Relaxed surfaces of Pd5AlP (P4/mmm)

Miller indices refer to the conventional cell with roughly a = 3.9 Å, c = 6.7 Å. A slab's termination, or an adsorbate's site, needn't be the most stable one. Unless it was free, the lattice is the bulk crystal's, which may come from another functional.

A (001) slab with C added as an adsorbate (4 Al, 1 C, 4 P and 20 Pd atoms), relaxed in RPBE with the first 23 atoms held:
29
Lattice="5.5905 0 0 0 5.5905 0 0 0 28.0225" pbc="T T F"
P 0 0 6.294
Pd 1.436 1.436 7.367
Pd 4.155 1.436 7.367
Pd 1.436 4.155 7.367
Pd 4.155 4.155 7.367
Pd 0 0 9.319
Al 2.795 0 9.252
Al 0 2.795 9.252
Pd 2.795 2.795 9.362
Pd 1.389 1.389 11.323
Pd 4.201 1.389 11.323
Pd 1.389 4.201 11.323
Pd 4.201 4.201 11.323
P 2.795 2.795 12.726
P 0 0 12.796
Pd 1.406 1.406 14.199
Pd 4.185 1.406 14.199
Pd 1.406 4.185 14.199
Pd 4.185 4.185 14.199
Pd 0 0 16.16
Pd 2.795 2.795 16.204
Al 2.795 0 16.27
Al 0 2.795 16.27
Pd 1.408 1.408 18.226
Pd 4.182 1.408 18.226
Pd 1.408 4.182 18.226
Pd 4.182 4.182 18.226
C 0 0 18.423
P 2.795 2.795 19.597

A (001) slab (4 Al, 4 P and 20 Pd atoms), relaxed in RPBE with the first 23 atoms held:
28
Lattice="5.5905 0 0 0 5.5905 0 0 0 28.0225" pbc="T T F"
P 0 0 6.294
Pd 1.436 1.436 7.367
Pd 4.155 1.436 7.367
Pd 1.436 4.155 7.367
Pd 4.155 4.155 7.367
Pd 0 0 9.319
Al 2.795 0 9.252
Al 0 2.795 9.252
Pd 2.795 2.795 9.362
Pd 1.389 1.389 11.323
Pd 4.201 1.389 11.323
Pd 1.389 4.201 11.323
Pd 4.201 4.201 11.323
P 2.795 2.795 12.726
P 0 0 12.796
Pd 1.406 1.406 14.199
Pd 4.185 1.406 14.199
Pd 1.406 4.185 14.199
Pd 4.185 4.185 14.199
Pd 0 0 16.16
Pd 2.795 2.795 16.204
Al 2.795 0 16.27
Al 0 2.795 16.27
Pd 1.36 1.36 18.15
Pd 4.23 1.36 18.15
Pd 1.36 4.23 18.15
Pd 4.23 4.23 18.15
P 2.795 2.795 19.228

A (001) slab with CH3 added as an adsorbate (4 Al, 1 C, 3 H, 4 P and 20 Pd atoms), relaxed in RPBE with the first 23 atoms held:
32
Lattice="5.5905 0 0 0 5.5905 0 0 0 28.0225" pbc="T T F"
P 0 0 6.294
Pd 1.436 1.436 7.367
Pd 4.155 1.436 7.367
Pd 1.436 4.155 7.367
Pd 4.155 4.155 7.367
Pd 0 0 9.319
Al 2.795 0 9.252
Al 0 2.795 9.252
Pd 2.795 2.795 9.362
Pd 1.389 1.389 11.323
Pd 4.201 1.389 11.323
Pd 1.389 4.201 11.323
Pd 4.201 4.201 11.323
P 2.795 2.795 12.726
P 0 0 12.796
Pd 1.406 1.406 14.199
Pd 4.185 1.406 14.199
Pd 1.406 4.185 14.199
Pd 4.185 4.185 14.199
Pd 0 0 16.16
Pd 2.795 2.795 16.204
Al 2.795 0 16.27
Al 0 2.795 16.27
Pd 1.365 1.364 18.154
Pd 4.227 1.365 18.156
Pd 1.363 4.224 18.154
Pd 4.224 4.228 18.156
P 2.797 2.795 19.285
C 2.801 2.795 21.158
H 2.284 1.899 21.525
H 3.837 2.794 21.521
H 2.285 3.692 21.525
